Relaxed structures from a DFT study of these cases:
- the reaction O-H* + Si(nPr)(OMe)3 → O-Si(nPr)(OMe)2* + MeOH (Si(nPr)(OMe)3 = trimethoxy(propyl)silane) on TiN(111), with a full layer of O in the places of the next N, and H on one O in three
- trimethoxy(propyl)silane adsorbed on TiN(111), with a full layer of O in the places of the next N, and H on one O in three

They can include metastable forms and reference structures, such as a clean host or a free molecule. Learned potentials proposed many of the starting structures, and made any amorphous part.

A slab (C6H20N36O27SiTi48), relaxed in r2SCAN+rVV10 with the first 48 atoms held:
138
Lattice="10.3475 0 0 -5.1737 8.9612 0 0 0 32.5" pbc="T T F"
O 1.725 0 6
O 6.898 0 6
O -0.862 1.494 6
O 4.312 1.494 6
O 1.725 2.987 6
O 6.898 2.987 6
O -0.862 4.481 6
O 4.312 4.481 6
O -3.449 5.974 6
O 1.725 5.974 6
O -0.862 7.468 6
O 4.312 7.468 6
Ti 3.449 0 6.95
Ti 8.623 0 6.95
Ti 0.862 1.494 6.95
Ti 6.036 1.494 6.95
Ti -1.725 2.987 6.95
Ti 3.449 2.987 6.95
Ti 0.862 4.481 6.95
Ti 6.036 4.481 6.95
Ti -1.725 5.974 6.95
Ti 3.449 5.974 6.95
Ti -4.312 7.468 6.95
Ti 0.862 7.468 6.95
N 0 0 8.17
N 5.174 0 8.17
N 2.587 1.494 8.17
N 7.761 1.494 8.17
N 0 2.987 8.17
N 5.174 2.987 8.17
N -2.587 4.481 8.17
N 2.587 4.481 8.17
N 0 5.974 8.17
N 5.174 5.974 8.17
N -2.587 7.468 8.17
N 2.587 7.468 8.17
Ti 1.725 0 9.389
Ti 6.898 0 9.389
Ti -0.862 1.494 9.389
Ti 4.312 1.494 9.389
Ti 1.725 2.987 9.389
Ti 6.898 2.987 9.389
Ti -0.862 4.481 9.389
Ti 4.312 4.481 9.389
Ti -3.449 5.974 9.389
Ti 1.725 5.974 9.389
Ti -0.862 7.468 9.389
Ti 4.312 7.468 9.389
N 0.864 1.494 10.615
N 6.032 1.494 10.614
N -1.72 2.986 10.612
N 3.456 2.987 10.612
N 0.863 4.475 10.612
N 6.039 4.481 10.612
N -1.727 5.974 10.612
N 3.445 5.979 10.612
N -4.311 7.471 10.61
N 0.86 7.466 10.613
N -1.726 8.96 10.61
N 3.443 8.957 10.612
Ti 10.332 0.003 11.833
Ti 2.591 1.5 11.828
Ti 7.76 1.498 11.845
Ti 0 2.983 11.85
Ti 5.186 3 11.845
Ti 2.594 4.478 11.844
Ti 7.766 4.468 11.828
Ti -0.004 5.962 11.839
Ti 5.169 5.973 11.826
Ti -2.59 7.465 11.848
Ti 2.572 7.469 11.838
Ti -0.002 8.957 11.842
N -0.852 1.497 13.058
N 4.308 1.491 13.077
N 1.709 2.988 13.069
N 6.888 2.982 13.066
N -0.867 4.479 13.078
N 4.304 4.463 13.051
N -3.448 5.978 13.057
N 1.73 5.987 13.065
N -0.869 7.484 13.053
N 4.316 7.465 13.071
N -3.442 8.95 13.063
N 1.734 8.95 13.069
Ti 8.66 0.066 14.246
Ti 0.906 1.423 14.24
Ti 8.58 2.941 14.207
Ti 6.01 4.531 14.189
Ti 0.901 4.552 14.249
Ti 3.491 5.908 14.236
Ti -1.679 6.023 14.242
Ti 6.07 1.431 14.25
Ti 3.374 2.976 14.257
Ti 0.787 7.467 14.25
Ti 6.033 7.467 14.319
Ti -1.719 8.959 14.327
O 5.173 0.003 15.279
O 2.588 1.489 15.27
O 7.762 1.493 15.278
O 2.59 4.483 15.268
O -0.003 5.966 15.278
O 5.18 5.974 15.265
O -2.596 7.458 15.267
O 5.172 8.95 15.27
O 0.003 2.98 15.386
O 5.168 2.997 15.368
O 7.753 4.484 15.357
O 2.586 7.461 15.382
H 0.028 2.942 16.347
H 5.198 3.071 16.347
H 7.693 4.584 16.341
H 2.579 7.446 16.344
H 4.566 5.845 17.344
H 4.024 8.457 17.453
H -2.1 6.874 17.649
H 7.306 1.979 17.69
H 5.75 1.147 17.818
O -2.789 4.938 17.936
O 5.632 3.183 18.033
H -0.87 5.66 18.032
C 6.358 1.953 18.229
C -1.878 6.002 18.265
C 4.795 5.851 18.416
H -4.267 7.593 18.37
C 4.067 8.291 18.532
Si 6.131 4.609 18.683
H 3.887 5.51 18.93
C 5.157 7.275 18.863
H 3.088 7.952 18.887
H 9.444 0.3 18.991
H 6.534 1.786 19.294
H -1.95 6.244 19.327
H 5.36 7.287 19.94
O 6.533 4.432 20.26
H 4.942 3.355 21.07
C 5.555 4.24 21.27
H 4.896 5.109 21.355
H 6.072 4.1 22.219

A slab (C6H20N36O27SiTi48), relaxed in r2SCAN+rVV10 with the first 48 atoms held:
138
Lattice="10.3475 0 0 -5.1737 8.9612 0 0 0 32.5" pbc="T T F"
O 1.725 0 6
O 6.898 0 6
O -0.862 1.494 6
O 4.312 1.494 6
O 1.725 2.987 6
O 6.898 2.987 6
O -0.862 4.481 6
O 4.312 4.481 6
O -3.449 5.974 6
O 1.725 5.974 6
O -0.862 7.468 6
O 4.312 7.468 6
Ti 3.449 0 6.95
Ti 8.623 0 6.95
Ti 0.862 1.494 6.95
Ti 6.036 1.494 6.95
Ti -1.725 2.987 6.95
Ti 3.449 2.987 6.95
Ti 0.862 4.481 6.95
Ti 6.036 4.481 6.95
Ti -1.725 5.974 6.95
Ti 3.449 5.974 6.95
Ti -4.312 7.468 6.95
Ti 0.862 7.468 6.95
N 0 0 8.17
N 5.174 0 8.17
N 2.587 1.494 8.17
N 7.761 1.494 8.17
N 0 2.987 8.17
N 5.174 2.987 8.17
N -2.587 4.481 8.17
N 2.587 4.481 8.17
N 0 5.974 8.17
N 5.174 5.974 8.17
N -2.587 7.468 8.17
N 2.587 7.468 8.17
Ti 1.725 0 9.389
Ti 6.898 0 9.389
Ti -0.862 1.494 9.389
Ti 4.312 1.494 9.389
Ti 1.725 2.987 9.389
Ti 6.898 2.987 9.389
Ti -0.862 4.481 9.389
Ti 4.312 4.481 9.389
Ti -3.449 5.974 9.389
Ti 1.725 5.974 9.389
Ti -0.862 7.468 9.389
Ti 4.312 7.468 9.389
N 0.859 1.498 10.611
N 6.035 1.497 10.612
N -1.722 2.988 10.615
N 3.455 2.988 10.611
N 0.859 4.477 10.614
N 6.037 4.477 10.614
N -1.726 5.975 10.613
N 3.447 5.978 10.612
N -4.307 7.466 10.611
N 0.865 7.465 10.613
N -1.726 8.955 10.609
N 3.444 8.958 10.611
Ti 2.588 1.493 11.822
Ti 7.76 1.493 11.837
Ti 5.175 2.989 11.849
Ti -2.584 4.479 11.845
Ti 2.589 4.481 11.83
Ti -0.003 5.971 11.842
Ti 5.172 5.973 11.835
Ti -2.587 7.464 11.85
Ti 2.585 7.468 11.849
Ti 0 8.96 11.832
Ti 5.17 8.959 11.826
Ti -0.001 2.987 11.851
N -0.862 1.504 13.065
N 4.318 1.504 13.06
N 1.713 2.989 13.059
N 6.892 2.987 13.075
N -0.859 4.471 13.082
N 4.318 4.468 13.065
N -3.44 5.982 13.071
N 1.729 5.981 13.069
N -0.877 7.462 13.067
N 4.296 7.465 13.064
N -3.446 8.948 13.052
N 1.729 8.948 13.066
Ti 3.486 0.056 14.232
Ti 8.665 0.063 14.244
Ti 0.893 1.422 14.226
Ti 6.077 1.424 14.245
Ti 3.367 2.984 14.238
Ti 3.486 5.898 14.246
Ti 0.779 7.471 14.246
Ti 5.963 7.464 14.24
Ti 8.551 2.987 14.273
Ti 0.895 4.545 14.262
Ti 6.074 4.55 14.251
Ti -1.689 5.912 14.279
O 2.575 1.485 15.246
O 5.165 0.005 15.27
O 7.758 1.483 15.276
O 2.589 4.472 15.27
O 7.753 4.477 15.282
O 0.006 5.976 15.274
O 5.169 5.975 15.268
O 5.172 8.958 15.266
O 0.031 2.971 15.382
O 5.171 2.985 15.381
O -2.596 7.493 15.373
O 2.582 7.465 15.385
H 0.244 2.805 16.321
H 5.174 2.982 16.344
H 2.542 7.44 16.346
H -2.702 7.712 16.327
H 3.664 1.533 17.124
H 9.163 0.958 17.344
H 6.189 1.231 17.521
H 5.082 7.56 17.555
H 6.348 6.358 17.825
O 0.624 1.831 17.877
O -3.348 8.301 17.852
C 5.978 7.334 18.137
C -0.761 1.558 18.152
C 3.476 1.612 18.197
H -1.294 2.51 18.195
H 3.438 2.685 18.427
Si 1.816 0.861 18.481
C 5.981 1.447 18.573
H 6.049 2.53 18.721
H -0.607 8.806 18.787
C 4.606 0.923 18.973
H 9.471 1.039 19.107
H 6.775 0.987 19.166
H 5.754 7.324 19.205
O 1.481 0.617 20.071
H 4.455 1.051 20.05
H 0.612 2.43 20.63
C 1.36 1.706 20.971
H 2.316 2.226 21.093
H 1.053 1.314 21.941

A slab (C6H20N36O27SiTi48), relaxed in r2SCAN+rVV10 with the first 48 atoms held:
138
Lattice="10.3475 0 0 -5.1737 8.9612 0 0 0 32.5" pbc="T T F"
O 1.725 0 6
O 6.898 0 6
O -0.862 1.494 6
O 4.312 1.494 6
O 1.725 2.987 6
O 6.898 2.987 6
O -0.862 4.481 6
O 4.312 4.481 6
O -3.449 5.974 6
O 1.725 5.974 6
O -0.862 7.468 6
O 4.312 7.468 6
Ti 3.449 0 6.95
Ti 8.623 0 6.95
Ti 0.862 1.494 6.95
Ti 6.036 1.494 6.95
Ti -1.725 2.987 6.95
Ti 3.449 2.987 6.95
Ti 0.862 4.481 6.95
Ti 6.036 4.481 6.95
Ti -1.725 5.974 6.95
Ti 3.449 5.974 6.95
Ti -4.312 7.468 6.95
Ti 0.862 7.468 6.95
N 0 0 8.17
N 5.174 0 8.17
N 2.587 1.494 8.17
N 7.761 1.494 8.17
N 0 2.987 8.17
N 5.174 2.987 8.17
N -2.587 4.481 8.17
N 2.587 4.481 8.17
N 0 5.974 8.17
N 5.174 5.974 8.17
N -2.587 7.468 8.17
N 2.587 7.468 8.17
Ti 1.725 0 9.389
Ti 6.898 0 9.389
Ti -0.862 1.494 9.389
Ti 4.312 1.494 9.389
Ti 1.725 2.987 9.389
Ti 6.898 2.987 9.389
Ti -0.862 4.481 9.389
Ti 4.312 4.481 9.389
Ti -3.449 5.974 9.389
Ti 1.725 5.974 9.389
Ti -0.862 7.468 9.389
Ti 4.312 7.468 9.389
N 0.859 1.498 10.61
N 6.035 1.497 10.614
N -1.721 2.988 10.616
N 3.455 2.988 10.61
N 0.859 4.477 10.615
N 6.036 4.477 10.612
N -1.726 5.974 10.614
N 3.447 5.979 10.613
N -4.308 7.466 10.61
N 0.864 7.465 10.613
N -1.726 8.956 10.61
N 3.444 8.957 10.61
Ti 5.174 0 11.832
Ti 2.587 1.494 11.824
Ti 7.76 1.492 11.838
Ti 5.175 2.989 11.849
Ti -2.585 4.477 11.845
Ti 2.589 4.481 11.831
Ti -0.003 5.97 11.842
Ti 5.172 5.974 11.835
Ti -2.587 7.465 11.849
Ti 2.586 7.468 11.849
Ti 5.17 8.958 11.825
Ti 0 2.987 11.852
N -0.86 1.503 13.064
N 4.318 1.504 13.061
N 1.713 2.99 13.06
N 6.892 2.985 13.074
N -0.86 4.471 13.082
N 4.319 4.469 13.066
N -3.438 5.982 13.071
N 1.729 5.98 13.069
N -0.878 7.462 13.068
N 4.296 7.465 13.064
N -3.446 8.949 13.052
N 1.729 8.948 13.065
Ti 3.486 0.058 14.237
Ti 8.665 0.063 14.242
Ti 0.894 1.423 14.227
Ti 6.077 1.425 14.244
Ti 3.368 2.986 14.237
Ti 6.075 4.549 14.249
Ti 3.486 5.899 14.248
Ti 0.778 7.47 14.246
Ti 5.964 7.465 14.238
Ti 8.551 2.986 14.272
Ti 0.896 4.543 14.262
Ti -1.689 5.91 14.281
O 2.577 1.485 15.25
O 5.166 0.004 15.27
O 7.758 1.482 15.275
O 2.59 4.472 15.271
O 7.754 4.477 15.282
O 0.005 5.977 15.274
O 5.17 5.974 15.267
O 5.171 8.958 15.265
O 0.031 2.97 15.384
O 5.172 2.987 15.381
O -2.597 7.492 15.373
O 2.582 7.465 15.385
H 0.237 2.804 16.324
H 5.182 2.994 16.345
H 2.535 7.449 16.346
H -2.713 7.709 16.327
H 3.574 1.714 17.167
H 9.148 0.943 17.34
H 6.18 1.318 17.465
H 5.043 7.543 17.555
H 6.314 6.336 17.77
O -3.382 8.279 17.839
O 0.603 1.814 17.895
C 5.949 7.303 18.115
C -0.785 1.544 18.151
C 3.446 1.583 18.245
H -1.318 2.496 18.185
H -0.637 8.688 18.383
Si 1.783 0.827 18.493
C 5.962 1.324 18.536
H 3.452 2.587 18.689
C 4.586 0.73 18.818
H 6.031 2.354 18.9
H 6.751 0.749 19.028
H 9.434 1.027 19.106
H 5.744 7.265 19.186
H 4.448 0.605 19.897
O 1.43 0.552 20.075
H 0.598 2.377 20.648
C 1.301 1.616 21.003
H 2.267 2.097 21.189
H 0.931 1.207 21.942

A slab (C6H20N36O27SiTi48), relaxed in r2SCAN+rVV10 with the first 48 atoms held:
138
Lattice="10.3475 0 0 -5.1737 8.9612 0 0 0 32.5" pbc="T T F"
O 1.725 0 6
O 6.898 0 6
O -0.862 1.494 6
O 4.312 1.494 6
O 1.725 2.987 6
O 6.898 2.987 6
O -0.862 4.481 6
O 4.312 4.481 6
O -3.449 5.974 6
O 1.725 5.974 6
O -0.862 7.468 6
O 4.312 7.468 6
Ti 3.449 0 6.95
Ti 8.623 0 6.95
Ti 0.862 1.494 6.95
Ti 6.036 1.494 6.95
Ti -1.725 2.987 6.95
Ti 3.449 2.987 6.95
Ti 0.862 4.481 6.95
Ti 6.036 4.481 6.95
Ti -1.725 5.974 6.95
Ti 3.449 5.974 6.95
Ti -4.312 7.468 6.95
Ti 0.862 7.468 6.95
N 0 0 8.17
N 5.174 0 8.17
N 2.587 1.494 8.17
N 7.761 1.494 8.17
N 0 2.987 8.17
N 5.174 2.987 8.17
N -2.587 4.481 8.17
N 2.587 4.481 8.17
N 0 5.974 8.17
N 5.174 5.974 8.17
N -2.587 7.468 8.17
N 2.587 7.468 8.17
Ti 1.725 0 9.389
Ti 6.898 0 9.389
Ti -0.862 1.494 9.389
Ti 4.312 1.494 9.389
Ti 1.725 2.987 9.389
Ti 6.898 2.987 9.389
Ti -0.862 4.481 9.389
Ti 4.312 4.481 9.389
Ti -3.449 5.974 9.389
Ti 1.725 5.974 9.389
Ti -0.862 7.468 9.389
Ti 4.312 7.468 9.389
N 0.861 1.497 10.613
N 6.032 1.498 10.61
N -1.719 2.988 10.611
N 3.452 2.988 10.615
N 0.863 4.477 10.613
N 6.033 4.477 10.614
N -1.727 5.978 10.612
N 3.448 5.975 10.613
N -4.309 7.465 10.613
N 0.866 7.466 10.611
N -1.729 8.957 10.611
N 3.448 8.956 10.61
Ti 2.586 1.493 11.838
Ti 7.761 1.493 11.822
Ti 0.002 2.989 11.849
Ti -2.585 4.481 11.83
Ti 2.589 4.479 11.845
Ti -0.001 5.973 11.834
Ti 5.171 5.971 11.842
Ti -2.589 7.469 11.849
Ti 2.587 7.464 11.849
Ti -5.173 8.96 11.832
Ti -0.004 8.96 11.826
Ti 5.173 2.987 11.851
N -0.856 1.504 13.06
N 4.312 1.503 13.065
N 1.718 2.987 13.074
N 6.887 2.989 13.059
N -0.855 4.469 13.066
N 4.315 4.471 13.082
N -3.445 5.981 13.07
N 1.734 5.983 13.072
N -0.877 7.465 13.064
N 4.297 7.462 13.067
N -3.444 8.948 13.066
N 1.728 8.948 13.052
Ti 3.491 0.064 14.244
Ti 8.66 0.057 14.233
Ti 0.904 1.425 14.244
Ti 6.067 1.423 14.226
Ti 8.541 2.984 14.238
Ti -1.688 5.898 14.248
Ti 0.79 7.464 14.241
Ti 5.952 7.472 14.247
Ti 3.377 2.987 14.272
Ti 0.9 4.549 14.251
Ti 6.069 4.544 14.262
Ti 3.485 5.912 14.28
O 7.749 1.485 15.247
O 10.339 0.005 15.27
O 2.585 1.483 15.276
O 2.58 4.478 15.282
O 7.764 4.473 15.27
O -0.005 5.975 15.268
O 5.18 5.977 15.273
O -0.002 8.958 15.266
O -0.003 2.985 15.381
O 5.205 2.971 15.382
O -2.591 7.465 15.385
O 2.577 7.493 15.373
H 5.418 2.804 16.322
H 0.002 2.984 16.345
H -2.63 7.442 16.346
H 2.473 7.714 16.326
H 8.818 1.57 17.127
H 3.988 0.948 17.337
H 1.009 1.265 17.512
H -0.089 7.55 17.58
H 1.19 6.354 17.812
O 5.789 1.828 17.879
O 1.828 8.303 17.854
C 4.404 1.551 18.146
C 0.818 7.324 18.143
C 8.638 1.626 18.204
H 3.867 2.5 18.184
Si 6.984 0.861 18.484
H 8.595 2.693 18.457
C 0.798 1.468 18.566
H 0.857 2.55 18.727
H 4.569 8.814 18.751
C 9.775 0.927 18.96
H 4.286 1.033 19.102
H 1.597 1.007 19.153
H 0.612 7.299 19.214
H 9.628 1.032 20.04
O 6.644 0.614 20.073
H 5.782 2.434 20.616
C 6.512 1.701 20.974
H 7.47 2.209 21.123
H 6.174 1.309 21.934

A slab (C6H20N36O27SiTi48), relaxed in r2SCAN+rVV10 with the first 48 atoms held:
138
Lattice="10.3475 0 0 -5.1737 8.9612 0 0 0 32.5" pbc="T T F"
O 1.725 0 6
O 6.898 0 6
O -0.862 1.494 6
O 4.312 1.494 6
O 1.725 2.987 6
O 6.898 2.987 6
O -0.862 4.481 6
O 4.312 4.481 6
O -3.449 5.974 6
O 1.725 5.974 6
O -0.862 7.468 6
O 4.312 7.468 6
Ti 3.449 0 6.95
Ti 8.623 0 6.95
Ti 0.862 1.494 6.95
Ti 6.036 1.494 6.95
Ti -1.725 2.987 6.95
Ti 3.449 2.987 6.95
Ti 0.862 4.481 6.95
Ti 6.036 4.481 6.95
Ti -1.725 5.974 6.95
Ti 3.449 5.974 6.95
Ti -4.312 7.468 6.95
Ti 0.862 7.468 6.95
N 0 0 8.17
N 5.174 0 8.17
N 2.587 1.494 8.17
N 7.761 1.494 8.17
N 0 2.987 8.17
N 5.174 2.987 8.17
N -2.587 4.481 8.17
N 2.587 4.481 8.17
N 0 5.974 8.17
N 5.174 5.974 8.17
N -2.587 7.468 8.17
N 2.587 7.468 8.17
Ti 1.725 0 9.389
Ti 6.898 0 9.389
Ti -0.862 1.494 9.389
Ti 4.312 1.494 9.389
Ti 1.725 2.987 9.389
Ti 6.898 2.987 9.389
Ti -0.862 4.481 9.389
Ti 4.312 4.481 9.389
Ti -3.449 5.974 9.389
Ti 1.725 5.974 9.389
Ti -0.862 7.468 9.389
Ti 4.312 7.468 9.389
N 0.861 1.497 10.614
N 6.034 1.497 10.612
N -1.719 2.986 10.611
N 3.451 2.986 10.613
N 0.861 4.476 10.614
N 6.032 4.476 10.609
N -1.727 5.979 10.611
N 3.447 5.975 10.614
N -4.308 7.468 10.613
N 0.867 7.467 10.612
N -1.728 8.96 10.614
N 3.448 8.955 10.61
Ti 2.583 1.497 11.843
Ti 7.762 1.489 11.828
Ti 2.586 4.476 11.842
Ti 7.758 4.48 11.824
Ti -0.001 5.975 11.829
Ti 5.174 5.973 11.834
Ti -2.585 7.469 11.849
Ti 2.59 7.467 11.85
Ti 0.002 8.96 11.833
Ti 5.173 8.959 11.836
Ti 0 2.987 11.854
Ti 5.171 2.987 11.851
N -0.853 1.499 13.066
N 4.314 1.506 13.069
N 1.716 2.986 13.082
N 6.886 2.985 13.054
N -0.855 4.47 13.059
N 4.315 4.466 13.069
N -3.445 5.984 13.062
N 1.728 5.981 13.069
N -0.875 7.467 13.064
N 4.299 7.465 13.067
N 1.731 8.947 13.064
N -3.448 8.955 13.073
Ti 3.49 0.069 14.245
Ti 8.658 0.069 14.246
Ti 6.069 1.429 14.237
Ti 8.546 2.98 14.229
Ti 6.072 4.54 14.24
Ti -1.69 5.898 14.238
Ti 3.495 5.904 14.247
Ti 0.777 7.461 14.244
Ti 5.954 7.468 14.249
Ti 0.899 1.432 14.271
Ti 3.377 2.987 14.28
Ti 0.901 4.541 14.26
O 2.589 1.484 15.281
O 7.76 1.49 15.265
O 2.586 4.487 15.273
O 7.761 4.471 15.264
O -0.007 5.973 15.271
O 5.181 5.969 15.271
O 0 8.955 15.266
O 5.167 8.955 15.278
O -0.028 3.008 15.378
O 5.198 2.989 15.375
O -2.583 7.461 15.369
O 2.585 7.462 15.384
H 5.43 2.989 16.331
H -0.294 3.112 16.313
H 2.588 7.414 16.345
H -2.553 7.474 16.332
H 9.465 0.965 17.412
H 6.766 5.446 17.353
H 6.844 0.7 17.462
H -1.22 6.073 17.498
H 5.115 0.999 17.651
O 6.289 2.667 17.842
O -1.302 2.948 17.852
C 6.1 1.258 18.034
H -2.934 7.997 18.023
C -0.689 1.694 18.201
H 0.388 1.855 18.273
C 7.296 5.249 18.289
C -1.814 6.146 18.415
Si 7.608 3.441 18.47
C -2.181 7.598 18.715
H -1.311 8.255 18.673
H 6.168 1.002 19.095
H 6.584 5.493 19.091
H 9.287 1.333 19.161
H -1.159 5.784 19.215
H -2.624 7.686 19.71
O 7.718 2.994 20.05
H 5.681 2.942 20.511
C 6.649 3.181 20.962
H 6.619 4.215 21.319
H 6.809 2.524 21.818

A slab (C6H20N36O27SiTi48), relaxed in r2SCAN+rVV10 with the first 48 atoms held:
138
Lattice="10.3475 0 0 -5.1737 8.9612 0 0 0 32.5" pbc="T T F"
O 1.725 0 6
O 6.898 0 6
O -0.862 1.494 6
O 4.312 1.494 6
O 1.725 2.987 6
O 6.898 2.987 6
O -0.862 4.481 6
O 4.312 4.481 6
O -3.449 5.974 6
O 1.725 5.974 6
O -0.862 7.468 6
O 4.312 7.468 6
Ti 3.449 0 6.95
Ti 8.623 0 6.95
Ti 0.862 1.494 6.95
Ti 6.036 1.494 6.95
Ti -1.725 2.987 6.95
Ti 3.449 2.987 6.95
Ti 0.862 4.481 6.95
Ti 6.036 4.481 6.95
Ti -1.725 5.974 6.95
Ti 3.449 5.974 6.95
Ti -4.312 7.468 6.95
Ti 0.862 7.468 6.95
N 0 0 8.17
N 5.174 0 8.17
N 2.587 1.494 8.17
N 7.761 1.494 8.17
N 0 2.987 8.17
N 5.174 2.987 8.17
N -2.587 4.481 8.17
N 2.587 4.481 8.17
N 0 5.974 8.17
N 5.174 5.974 8.17
N -2.587 7.468 8.17
N 2.587 7.468 8.17
Ti 1.725 0 9.389
Ti 6.898 0 9.389
Ti -0.862 1.494 9.389
Ti 4.312 1.494 9.389
Ti 1.725 2.987 9.389
Ti 6.898 2.987 9.389
Ti -0.862 4.481 9.389
Ti 4.312 4.481 9.389
Ti -3.449 5.974 9.389
Ti 1.725 5.974 9.389
Ti -0.862 7.468 9.389
Ti 4.312 7.468 9.389
N 0.863 1.496 10.613
N 6.033 1.495 10.616
N -1.718 2.985 10.612
N 3.453 2.984 10.614
N 0.86 4.476 10.613
N 6.033 4.475 10.609
N -1.726 5.978 10.61
N 3.444 5.978 10.611
N -4.307 7.468 10.611
N 0.864 7.47 10.613
N -1.726 8.959 10.614
N 3.446 8.957 10.611
Ti 5.172 0.001 11.845
Ti 2.588 1.494 11.846
Ti 7.762 1.492 11.836
Ti 2.587 4.478 11.833
Ti 7.76 4.474 11.823
Ti -0.001 5.974 11.832
Ti 5.169 5.974 11.822
Ti -2.586 7.47 11.849
Ti 2.586 7.469 11.848
Ti 5.173 8.96 11.834
Ti 0.003 2.984 11.85
Ti 5.174 2.986 11.852
N -0.854 1.502 13.067
N 4.313 1.499 13.085
N 1.718 2.986 13.073
N 6.886 2.981 13.063
N -0.855 4.468 13.06
N 4.315 4.467 13.062
N -3.443 5.981 13.052
N 1.728 5.985 13.062
N -0.879 7.47 13.072
N 4.296 7.469 13.06
N -3.44 8.95 13.071
N 1.728 8.955 13.072
Ti 8.659 0.07 14.248
Ti 8.545 2.989 14.24
Ti 0.908 4.546 14.241
Ti 6.076 4.544 14.231
Ti -1.683 5.909 14.242
Ti 3.49 5.909 14.231
Ti 0.779 7.463 14.248
Ti 5.962 7.468 14.234
Ti 3.483 0.059 14.285
Ti 0.899 1.42 14.25
Ti 6.068 1.43 14.267
Ti 3.377 2.984 14.27
O 2.579 1.491 15.283
O 7.765 1.497 15.277
O -2.586 4.483 15.25
O 2.589 4.488 15.272
O 0 5.965 15.266
O 5.176 5.969 15.252
O 0.003 8.954 15.278
O 5.169 8.952 15.272
O 0.001 2.991 15.384
O 5.186 3.01 15.389
O -2.609 7.425 15.376
O 2.582 7.468 15.379
H 0.024 3.014 16.346
H 5.315 3.233 16.332
H -2.808 7.189 16.308
H 2.556 7.47 16.342
H 3.764 5.968 17.139
H 7.502 2.693 17.375
H 1.322 5.181 17.462
H -4.572 8.644 17.683
O 6.139 4.178 17.754
O -3.648 6.79 17.836
H -2.128 4.225 17.903
C 7.384 3.536 18.056
H 3.273 3.81 18.228
C 3.915 5.865 18.217
H -2.865 8.662 18.171
C -3.817 8.142 18.293
C 1.535 5.039 18.525
Si 5.724 5.6 18.458
C 3.015 4.74 18.743
H 3.639 6.82 18.684
H 0.904 4.226 18.897
H 1.237 5.952 19.049
H 7.376 3.178 19.089
H -4.104 8.169 19.348
H 3.21 4.574 19.807
H -2.357 6.225 20.032
O 6.01 5.559 20.07
C -3.082 5.752 20.701
H -2.677 4.793 21.034
H -3.224 6.391 21.575

A slab (H4N36O24Ti48), relaxed in r2SCAN+rVV10 with the first 48 atoms held:
112
Lattice="10.3475 0 0 -5.1737 8.9612 0 0 0 32.5" pbc="T T F"
O 1.725 0 6
O 6.898 0 6
O -0.862 1.494 6
O 4.312 1.494 6
O 1.725 2.987 6
O 6.898 2.987 6
O -0.862 4.481 6
O 4.312 4.481 6
O -3.449 5.974 6
O 1.725 5.974 6
O -0.862 7.468 6
O 4.312 7.468 6
Ti 3.449 0 6.95
Ti 8.623 0 6.95
Ti 0.862 1.494 6.95
Ti 6.036 1.494 6.95
Ti -1.725 2.987 6.95
Ti 3.449 2.987 6.95
Ti 0.862 4.481 6.95
Ti 6.036 4.481 6.95
Ti -1.725 5.974 6.95
Ti 3.449 5.974 6.95
Ti -4.312 7.468 6.95
Ti 0.862 7.468 6.95
N 0 0 8.17
N 5.174 0 8.17
N 2.587 1.494 8.17
N 7.761 1.494 8.17
N 0 2.987 8.17
N 5.174 2.987 8.17
N -2.587 4.481 8.17
N 2.587 4.481 8.17
N 0 5.974 8.17
N 5.174 5.974 8.17
N -2.587 7.468 8.17
N 2.587 7.468 8.17
Ti 1.725 0 9.389
Ti 6.898 0 9.389
Ti -0.862 1.494 9.389
Ti 4.312 1.494 9.389
Ti 1.725 2.987 9.389
Ti 6.898 2.987 9.389
Ti -0.862 4.481 9.389
Ti 4.312 4.481 9.389
Ti -3.449 5.974 9.389
Ti 1.725 5.974 9.389
Ti -0.862 7.468 9.389
Ti 4.312 7.468 9.389
N 0.863 1.494 10.613
N 6.032 1.494 10.615
N -1.719 2.987 10.615
N 3.457 2.987 10.611
N 0.864 4.475 10.612
N 6.039 4.482 10.613
N -1.728 5.973 10.613
N 3.446 5.98 10.613
N -4.313 7.471 10.611
N 0.86 7.465 10.612
N -1.727 8.958 10.61
N 3.442 8.956 10.611
Ti 10.331 0.003 11.831
Ti 2.591 1.502 11.821
Ti 7.758 1.499 11.847
Ti 0.001 2.984 11.85
Ti 5.188 3.003 11.845
Ti 2.597 4.478 11.845
Ti 7.764 4.465 11.832
Ti -0.006 5.96 11.837
Ti 5.168 5.972 11.831
Ti -2.593 7.464 11.847
Ti 2.571 7.47 11.836
Ti -0.003 8.957 11.839
N -0.852 1.497 13.056
N 4.308 1.49 13.072
N 1.707 2.988 13.064
N 6.887 2.984 13.073
N -0.869 4.479 13.079
N 4.307 4.466 13.053
N -3.451 5.976 13.063
N 1.732 5.987 13.065
N -0.868 7.485 13.051
N 4.317 7.464 13.075
N -3.442 8.949 13.061
N 1.737 8.948 13.068
Ti 8.661 0.065 14.249
Ti 0.908 1.425 14.236
Ti 6.078 1.424 14.245
Ti 8.587 2.934 14.206
Ti 3.369 2.978 14.237
Ti 6.003 4.539 14.196
Ti 0.902 4.551 14.247
Ti 3.493 5.907 14.248
Ti -1.671 6.033 14.242
Ti 0.789 7.466 14.25
Ti 3.454 0 14.331
Ti 6.029 7.467 14.333
O 5.171 0.004 15.267
O 2.591 1.49 15.265
O 7.76 1.493 15.275
O 2.588 4.476 15.262
O 0 5.965 15.271
O 5.178 5.975 15.275
O -2.594 7.46 15.255
O 5.173 8.954 15.263
O 0.008 2.978 15.385
O 5.166 2.984 15.383
O -2.592 4.492 15.389
O 2.587 7.465 15.382
H 0.057 2.933 16.345
H 5.102 2.959 16.343
H -2.611 4.57 16.348
H 2.58 7.467 16.345
